Relaxed structures from a DFT study of SiIOC(CH3)(CHC(CH3)(O)) adsorbed on Si-terminated MnP-type RhSi(011) (axes b < a < c)

They can include metastable forms and reference structures, such as a clean host or a free molecule. Learned potentials proposed many of the starting structures, and made any amorphous part.

A slab (C5H7IO2Rh48Si49), relaxed in rev-vdW-DF2 with the first 48 atoms held:
112
Lattice="13.2151 0 0 -5.5688 11.9845 0 0 0 25" pbc="T T F"
Si 12.645 1.027 6
Si 5.431 1.414 6
Si 7.949 4.023 6
Si 0.735 4.41 6
Si 3.253 7.019 6
Si 9.255 7.406 6
Si -1.443 10.016 6
Si 4.559 10.403 6
Rh 10.353 0.718 6.726
Rh 1.421 2.201 6.726
Rh 5.657 3.714 6.726
Rh 9.94 5.197 6.726
Rh 0.961 6.71 6.726
Rh 5.244 8.194 6.726
Rh -3.735 9.707 6.726
Rh 0.548 11.19 6.726
Rh 3.475 0.243 6.992
Rh 7.711 1.756 6.992
Rh -1.221 3.239 6.992
Rh 3.015 4.752 6.992
Rh 7.298 6.235 6.992
Rh -1.681 7.748 6.992
Rh 2.602 9.231 6.992
Rh 6.838 10.744 6.992
Si 3.701 2.543 7.718
Si 9.702 2.93 7.718
Si -0.995 5.539 7.718
Si 5.006 5.926 7.718
Si 7.524 8.535 7.718
Si 0.31 8.922 7.718
Si 2.828 11.531 7.718
Si -4.386 11.918 7.718
Si 0.161 2.173 8.795
Si 6.162 2.559 8.795
Si 8.68 5.169 8.795
Si 1.466 5.556 8.795
Si 3.984 8.165 8.795
Si -3.23 8.552 8.795
Si -0.712 11.161 8.795
Si 5.289 11.548 8.795
Rh 6.848 0.35 9.521
Rh 11.084 1.863 9.521
Rh 2.152 3.346 9.521
Rh 6.388 4.859 9.521
Rh -2.544 6.343 9.521
Rh 1.692 7.856 9.521
Rh 5.975 9.339 9.521
Rh -3.004 10.852 9.521
Rh 4.223 1.396 9.735
Rh -0.468 4.394 9.732
Rh 3.736 5.911 9.715
Rh 8.04 7.384 9.729
Rh -0.951 8.912 9.727
Rh 3.357 10.387 9.732
Rh 7.564 11.908 9.728
Rh 8.46 2.942 9.774
Si 5.732 7.097 10.448
Si 9.122 0.705 10.492
Si 1.923 1.083 10.491
Si 4.417 3.714 10.478
Si 10.473 4.084 10.453
Si -0.266 6.703 10.488
Si 8.236 9.7 10.485
Si 1.063 10.068 10.474
Si 6.93 3.754 11.646
Si 9.477 6.456 11.595
Si 5.602 0.443 11.667
Si 11.696 0.781 11.673
Si 0.892 3.451 11.677
Si 2.299 6.759 11.663
Si 4.79 9.403 11.718
Si -2.391 9.787 11.67
Rh 3.005 4.547 12.235
Rh 7.181 6.114 12.231
Rh 2.454 9.134 12.239
Rh 3.294 0.16 12.275
Rh 7.695 1.558 12.278
Rh -1.44 3.175 12.261
Rh -1.678 7.581 12.256
Rh 6.84 10.554 12.259
Rh 4.534 7.097 12.422
Rh 0.697 1.169 12.506
Rh 4.997 2.615 12.457
Rh 0.3 5.63 12.51
Rh 8.828 8.6 12.472
Rh -0.155 10.135 12.49
Rh 4.141 11.605 12.504
Rh 9.148 4.13 12.565
Si 1.836 11.309 13.031
Si 9.916 1.923 13.082
Si 2.696 2.348 13.066
Si -2.002 5.347 13.095
Si 0.553 7.931 13.052
Si -4.177 10.914 13.058
Si 5.209 4.929 13.261
Si 6.545 8.271 13.254
Si 8.084 5.455 14.245
O 6.362 8.161 14.937
H 4.094 9.521 15.138
C 5.568 5.104 15.187
C 5.159 7.685 15.428
O 6.994 5.214 15.46
C 4.828 6.37 15.53
H 5.575 3.001 15.695
I 9.959 6.424 15.684
H 3.978 3.78 15.838
H 3.831 6.189 15.942
C 4.283 8.785 15.938
C 5.057 3.922 15.999
H 3.322 8.406 16.308
H 4.8 9.318 16.752
H 5.235 4.095 17.073

A slab (C5H7IO2Rh48Si49), relaxed in rev-vdW-DF2 with the first 48 atoms held:
112
Lattice="13.2151 0 0 -5.5688 11.9845 0 0 0 25" pbc="T T F"
Si 12.645 1.027 6
Si 5.431 1.414 6
Si 7.949 4.023 6
Si 0.735 4.41 6
Si 3.253 7.019 6
Si 9.255 7.406 6
Si -1.443 10.016 6
Si 4.559 10.403 6
Rh 10.353 0.718 6.726
Rh 1.421 2.201 6.726
Rh 5.657 3.714 6.726
Rh 9.94 5.197 6.726
Rh 0.961 6.71 6.726
Rh 5.244 8.194 6.726
Rh -3.735 9.707 6.726
Rh 0.548 11.19 6.726
Rh 3.475 0.243 6.992
Rh 7.711 1.756 6.992
Rh -1.221 3.239 6.992
Rh 3.015 4.752 6.992
Rh 7.298 6.235 6.992
Rh -1.681 7.748 6.992
Rh 2.602 9.231 6.992
Rh 6.838 10.744 6.992
Si 3.701 2.543 7.718
Si 9.702 2.93 7.718
Si -0.995 5.539 7.718
Si 5.006 5.926 7.718
Si 7.524 8.535 7.718
Si 0.31 8.922 7.718
Si 2.828 11.531 7.718
Si -4.386 11.918 7.718
Si 0.161 2.173 8.795
Si 6.162 2.559 8.795
Si 8.68 5.169 8.795
Si 1.466 5.556 8.795
Si 3.984 8.165 8.795
Si -3.23 8.552 8.795
Si -0.712 11.161 8.795
Si 5.289 11.548 8.795
Rh 6.848 0.35 9.521
Rh 11.084 1.863 9.521
Rh 2.152 3.346 9.521
Rh 6.388 4.859 9.521
Rh -2.544 6.343 9.521
Rh 1.692 7.856 9.521
Rh 5.975 9.339 9.521
Rh -3.004 10.852 9.521
Rh 4.229 1.4 9.732
Rh 8.439 2.912 9.73
Rh -0.472 4.394 9.739
Rh 8.05 7.394 9.732
Rh -0.962 8.904 9.714
Rh 3.345 10.389 9.731
Rh 7.568 11.906 9.738
Rh 3.768 5.942 9.787
Si 1.028 10.099 10.437
Si 9.123 0.695 10.525
Si 1.938 1.081 10.475
Si 4.427 3.701 10.494
Si 10.443 4.078 10.488
Si -0.275 6.709 10.485
Si 5.772 7.078 10.457
Si 8.255 9.7 10.495
Si 4.77 9.474 11.568
Si 5.661 0.42 11.707
Si 11.693 0.797 11.667
Si 0.91 3.445 11.668
Si 7.001 3.766 11.667
Si 9.428 6.451 11.67
Si 2.247 6.756 11.651
Si -2.39 9.761 11.656
Rh 3.331 0.154 12.243
Rh 7.093 6.164 12.245
Rh -1.678 7.548 12.246
Rh 2.462 9.111 12.194
Rh 7.72 1.562 12.268
Rh -1.401 3.155 12.28
Rh 3.01 4.569 12.288
Rh 6.845 10.57 12.292
Rh -0.165 10.095 12.416
Rh 0.719 1.149 12.489
Rh 5.014 2.618 12.507
Rh 9.218 4.171 12.502
Rh 0.313 5.617 12.466
Rh 8.839 8.633 12.519
Rh 4.476 7.176 12.631
Rh 4.14 11.576 12.593
Si 2.71 2.33 13.032
Si 6.55 8.317 13.012
Si 9.906 1.946 13.061
Si 5.226 4.926 13.078
Si -1.992 5.346 13.065
Si -4.122 10.935 13.061
Si 0.531 7.933 13.273
Si 1.811 11.29 13.265
Si 3.397 8.604 14.224
O 1.573 11.195 14.94
H 4.823 0.49 15.132
C 0.92 8.125 15.197
I 4.868 10.463 15.264
C 0.388 10.679 15.423
O 2.342 8.326 15.46
C 0.114 9.352 15.534
H 1.053 6.031 15.719
H -0.587 6.716 15.864
H -0.876 9.125 15.94
C -0.53 11.745 15.932
C 0.482 6.921 16.02
H -1.476 11.33 16.301
H 5.536 0.312 16.747
H 0.653 7.112 17.092

A slab (C5H7IO2Rh48Si49), relaxed in rev-vdW-DF2 with the first 48 atoms held:
112
Lattice="13.2151 0 0 -5.5688 11.9845 0 0 0 25" pbc="T T F"
Si 12.645 1.027 6
Si 5.431 1.414 6
Si 7.949 4.023 6
Si 0.735 4.41 6
Si 3.253 7.019 6
Si 9.255 7.406 6
Si -1.443 10.016 6
Si 4.559 10.403 6
Rh 10.353 0.718 6.726
Rh 1.421 2.201 6.726
Rh 5.657 3.714 6.726
Rh 9.94 5.197 6.726
Rh 0.961 6.71 6.726
Rh 5.244 8.194 6.726
Rh -3.735 9.707 6.726
Rh 0.548 11.19 6.726
Rh 3.475 0.243 6.992
Rh 7.711 1.756 6.992
Rh -1.221 3.239 6.992
Rh 3.015 4.752 6.992
Rh 7.298 6.235 6.992
Rh -1.681 7.748 6.992
Rh 2.602 9.231 6.992
Rh 6.838 10.744 6.992
Si 3.701 2.543 7.718
Si 9.702 2.93 7.718
Si -0.995 5.539 7.718
Si 5.006 5.926 7.718
Si 7.524 8.535 7.718
Si 0.31 8.922 7.718
Si 2.828 11.531 7.718
Si -4.386 11.918 7.718
Si 0.161 2.173 8.795
Si 6.162 2.559 8.795
Si 8.68 5.169 8.795
Si 1.466 5.556 8.795
Si 3.984 8.165 8.795
Si -3.23 8.552 8.795
Si -0.712 11.161 8.795
Si 5.289 11.548 8.795
Rh 6.848 0.35 9.521
Rh 11.084 1.863 9.521
Rh 2.152 3.346 9.521
Rh 6.388 4.859 9.521
Rh -2.544 6.343 9.521
Rh 1.692 7.856 9.521
Rh 5.975 9.339 9.521
Rh -3.004 10.852 9.521
Rh 4.222 1.393 9.732
Rh 8.439 2.925 9.725
Rh -0.469 4.396 9.732
Rh 3.741 5.917 9.726
Rh -0.954 8.909 9.729
Rh 3.354 10.384 9.729
Rh 7.566 11.905 9.717
Rh 8.053 7.393 9.751
Si 9.124 0.711 10.474
Si 1.925 1.082 10.485
Si 4.446 3.706 10.495
Si 10.452 4.074 10.469
Si -0.275 6.705 10.494
Si 5.763 7.078 10.475
Si 8.252 9.698 10.478
Si 1.056 10.072 10.472
Si 9.484 6.452 11.613
Si 5.605 0.469 11.67
Si 11.713 0.791 11.656
Si 0.92 3.453 11.675
Si 6.962 3.821 11.696
Si 2.296 6.76 11.659
Si 4.763 9.422 11.671
Si -2.411 9.763 11.68
Rh 7.714 1.583 12.249
Rh -1.395 3.159 12.248
Rh 3.024 4.552 12.231
Rh 2.443 9.14 12.238
Rh 6.849 10.563 12.212
Rh 3.3 0.148 12.259
Rh 7.184 6.128 12.332
Rh -1.677 7.584 12.278
Rh 4.526 7.115 12.419
Rh 0.718 1.161 12.506
Rh 5.025 2.649 12.505
Rh 9.224 4.16 12.467
Rh 0.308 5.625 12.507
Rh -0.156 10.152 12.487
Rh 4.151 11.616 12.486
Rh 8.796 8.564 12.619
Si 9.94 1.946 13.037
Si 1.844 11.33 13.014
Si 2.723 2.341 13.055
Si -1.987 5.329 13.129
Si 0.544 7.937 13.05
Si -4.177 10.903 13.076
Si 5.252 4.96 13.312
Si 6.414 8.417 13.265
Si 8.302 6.821 14.249
O 5.251 5.124 15.003
H 2.561 5.312 15.072
C 6.248 8.109 15.207
C 4.483 6.192 15.435
C 4.908 7.482 15.471
O 7.344 7.215 15.56
I 10.149 5.66 15.7
H 4.157 8.197 15.822
H 7.395 9.853 15.787
H 5.635 10.118 15.754
C 3.122 5.782 15.901
C 6.422 9.393 16.009
H 2.546 6.634 16.285
H 3.219 5.023 16.694
H 6.37 9.171 17.088

A slab (C5H7IO2Rh48Si49), relaxed in rev-vdW-DF2 with the first 48 atoms held:
112
Lattice="13.2151 0 0 -5.5688 11.9845 0 0 0 25" pbc="T T F"
Si 12.645 1.027 6
Si 5.431 1.414 6
Si 7.949 4.023 6
Si 0.735 4.41 6
Si 3.253 7.019 6
Si 9.255 7.406 6
Si -1.443 10.016 6
Si 4.559 10.403 6
Rh 10.353 0.718 6.726
Rh 1.421 2.201 6.726
Rh 5.657 3.714 6.726
Rh 9.94 5.197 6.726
Rh 0.961 6.71 6.726
Rh 5.244 8.194 6.726
Rh -3.735 9.707 6.726
Rh 0.548 11.19 6.726
Rh 3.475 0.243 6.992
Rh 7.711 1.756 6.992
Rh -1.221 3.239 6.992
Rh 3.015 4.752 6.992
Rh 7.298 6.235 6.992
Rh -1.681 7.748 6.992
Rh 2.602 9.231 6.992
Rh 6.838 10.744 6.992
Si 3.701 2.543 7.718
Si 9.702 2.93 7.718
Si -0.995 5.539 7.718
Si 5.006 5.926 7.718
Si 7.524 8.535 7.718
Si 0.31 8.922 7.718
Si 2.828 11.531 7.718
Si -4.386 11.918 7.718
Si 0.161 2.173 8.795
Si 6.162 2.559 8.795
Si 8.68 5.169 8.795
Si 1.466 5.556 8.795
Si 3.984 8.165 8.795
Si -3.23 8.552 8.795
Si -0.712 11.161 8.795
Si 5.289 11.548 8.795
Rh 6.848 0.35 9.521
Rh 11.084 1.863 9.521
Rh 2.152 3.346 9.521
Rh 6.388 4.859 9.521
Rh -2.544 6.343 9.521
Rh 1.692 7.856 9.521
Rh 5.975 9.339 9.521
Rh -3.004 10.852 9.521
Rh -0.464 4.396 9.737
Rh 3.74 5.915 9.734
Rh 8.05 7.393 9.737
Rh 3.362 10.39 9.718
Rh 7.568 11.905 9.732
Rh 4.218 1.39 9.762
Rh 8.432 2.909 9.783
Rh -0.928 8.939 9.774
Si 1.105 10.084 10.433
Si 9.11 0.716 10.528
Si 1.911 1.085 10.473
Si 4.421 3.714 10.461
Si 10.487 4.06 10.463
Si -0.273 6.7 10.502
Si 5.752 7.078 10.475
Si 8.233 9.702 10.48
Si 5.706 0.431 11.629
Si 7.006 3.798 11.643
Si -2.446 9.735 11.622
Si 11.683 0.785 11.7
Si 0.913 3.43 11.669
Si 9.453 6.443 11.669
Si 2.296 6.771 11.668
Si 4.716 9.438 11.662
Rh 2.399 9.136 12.224
Rh -1.375 3.122 12.264
Rh 3.006 4.559 12.265
Rh 7.136 6.157 12.253
Rh -1.69 7.541 12.301
Rh 6.815 10.554 12.265
Rh 3.4 0.104 12.369
Rh 7.68 1.638 12.409
Rh 9.25 4.138 12.422
Rh 0.751 1.114 12.517
Rh 5.005 2.619 12.455
Rh 0.325 5.616 12.511
Rh 4.525 7.147 12.492
Rh 8.813 8.613 12.484
Rh -0.226 10.077 12.477
Rh 4.107 11.603 12.468
Si 2.71 2.333 13.042
Si 5.23 4.936 13.01
Si -1.983 5.295 13.041
Si 0.547 7.913 13.102
Si 6.509 8.33 13.051
Si -4.183 10.895 13.141
Si 1.841 11.265 13.239
Si 9.971 1.899 13.265
Si -1.115 11.215 14.278
C 7.147 1.478 14.779
H 6.2 2.015 14.901
H 8.781 4.397 14.882
O 9.562 1.85 14.963
C 8.264 2.292 14.971
C 1.403 11.964 15.002
H 7.069 4.069 15.309
C 8.101 3.712 15.418
O -0.006 11.79 15.366
I -2.977 10.416 15.87
H 3.312 11.544 15.925
C 2.243 11.398 16.134
H 2.049 10.32 16.241
H 8.383 3.752 16.486
H 1.996 11.901 17.083

A slab (C5H7IO2Rh48Si49), relaxed in rev-vdW-DF2 with the first 48 atoms held:
112
Lattice="13.2151 0 0 -5.5688 11.9845 0 0 0 25" pbc="T T F"
Si 12.645 1.027 6
Si 5.431 1.414 6
Si 7.949 4.023 6
Si 0.735 4.41 6
Si 3.253 7.019 6
Si 9.255 7.406 6
Si -1.443 10.016 6
Si 4.559 10.403 6
Rh 10.353 0.718 6.726
Rh 1.421 2.201 6.726
Rh 5.657 3.714 6.726
Rh 9.94 5.197 6.726
Rh 0.961 6.71 6.726
Rh 5.244 8.194 6.726
Rh -3.735 9.707 6.726
Rh 0.548 11.19 6.726
Rh 3.475 0.243 6.992
Rh 7.711 1.756 6.992
Rh -1.221 3.239 6.992
Rh 3.015 4.752 6.992
Rh 7.298 6.235 6.992
Rh -1.681 7.748 6.992
Rh 2.602 9.231 6.992
Rh 6.838 10.744 6.992
Si 3.701 2.543 7.718
Si 9.702 2.93 7.718
Si -0.995 5.539 7.718
Si 5.006 5.926 7.718
Si 7.524 8.535 7.718
Si 0.31 8.922 7.718
Si 2.828 11.531 7.718
Si -4.386 11.918 7.718
Si 0.161 2.173 8.795
Si 6.162 2.559 8.795
Si 8.68 5.169 8.795
Si 1.466 5.556 8.795
Si 3.984 8.165 8.795
Si -3.23 8.552 8.795
Si -0.712 11.161 8.795
Si 5.289 11.548 8.795
Rh 6.848 0.35 9.521
Rh 11.084 1.863 9.521
Rh 2.152 3.346 9.521
Rh 6.388 4.859 9.521
Rh -2.544 6.343 9.521
Rh 1.692 7.856 9.521
Rh 5.975 9.339 9.521
Rh -3.004 10.852 9.521
Rh 8.438 2.926 9.696
Rh -0.472 4.393 9.735
Rh 3.739 5.918 9.733
Rh 8.05 7.39 9.737
Rh 3.357 10.376 9.715
Rh 7.566 11.91 9.73
Rh 4.211 1.386 9.762
Rh -0.929 8.94 9.772
Si 1.101 10.086 10.449
Si 9.139 0.714 10.458
Si 1.906 1.087 10.479
Si 4.419 3.711 10.47
Si 10.457 4.059 10.485
Si -0.277 6.698 10.501
Si 5.75 7.075 10.479
Si 8.232 9.706 10.476
Si 5.671 0.43 11.64
Si 7.005 3.79 11.644
Si -2.445 9.744 11.627
Si 11.649 0.798 11.739
Si 0.895 3.441 11.673
Si 9.441 6.429 11.676
Si 2.289 6.795 11.675
Si 4.703 9.432 11.669
Rh 7.705 1.585 12.127
Rh -1.394 3.128 12.262
Rh 3 4.569 12.259
Rh 7.126 6.157 12.261
Rh -1.701 7.542 12.294
Rh 2.378 9.172 12.252
Rh 6.809 10.554 12.254
Rh 3.384 0.116 12.385
Rh 4.093 11.591 12.432
Rh 0.735 1.122 12.516
Rh 5.008 2.62 12.466
Rh 9.222 4.123 12.472
Rh 0.316 5.628 12.515
Rh 4.518 7.15 12.494
Rh 8.811 8.614 12.475
Rh -0.235 10.1 12.502
Si 2.702 2.346 13.038
Si 5.231 4.929 13.021
Si 6.507 8.333 13.049
Si -1.999 5.289 13.057
Si 0.53 7.929 13.103
Si -4.194 10.899 13.144
Si 9.836 1.892 13.28
Si 1.825 11.399 13.284
Si -1.129 11.225 14.3
O 9.59 1.671 14.955
H 8.544 4.187 14.96
C 1.406 11.881 15.169
C 8.361 2.104 15.43
O -0.04 11.713 15.434
C 7.244 1.346 15.479
C 8.372 3.539 15.849
I -3.054 10.416 15.835
H 6.363 1.857 15.877
H 1.914 9.881 15.87
H 3.233 11.082 15.995
C 2.148 10.931 16.106
H 7.425 3.842 16.314
H 9.205 3.732 16.542
H 1.868 11.138 17.151
